Relaxed crystal structures

TiV2C2 (Immm), relaxed in r2SCAN:
{"group": "Immm", "cell": {"a": 2.996, "b": 4.008, "c": 9.201}, "sites": [["Ti", "2a", 0, 0, 0], ["V", "4i", 0, 0, 0.3107], ["C", "4j", 0.5, 0, 0.1653]]}

TiV2C2 (R-3m), relaxed in r2SCAN:
{"group": "R-3m", "cell": {"a": 2.957, "c": 20.929}, "sites": [["Ti", "3a", 0, 0, 0], ["V", "6c", 0, 0, 0.2199], ["C", "6c", 0, 0, 0.3965]]}

Ba2AlSi (Amm2), relaxed in r2SCAN:
{"group": "Amm2", "cell": {"a": 4.329, "b": 5.08, "c": 12.651}, "sites": [["Ba", "2a", 0, 0, 0], ["Ba", "2b", 0.5, 0, 0.281], ["Al", "2a", 0, 0, 0.6924], ["Si", "2b", 0.5, 0, 0.5799]]}

CoCu3Al4 (P4/mmm), relaxed in r2SCAN:
{"group": "P4/mmm", "cell": {"a": 2.915, "c": 11.791}, "sites": [["Co", "1a", 0, 0, 0], ["Cu", "1b", 0, 0, 0.5], ["Cu", "2g", 0, 0, 0.2444], ["Al", "2h", 0.5, 0.5, 0.1145], ["Al", "2h", 0.5, 0.5, 0.3708]]}

ScZr4N4 (I4/m), relaxed in r2SCAN:
{"group": "I4/m", "cell": {"a": 7.266, "c": 4.57}, "sites": [["Sc", "2a", 0, 0, 0], ["Zr", "8h", 0.1879, 0.3891, 0], ["N", "8h", 0.0992, 0.7013, 0]]}
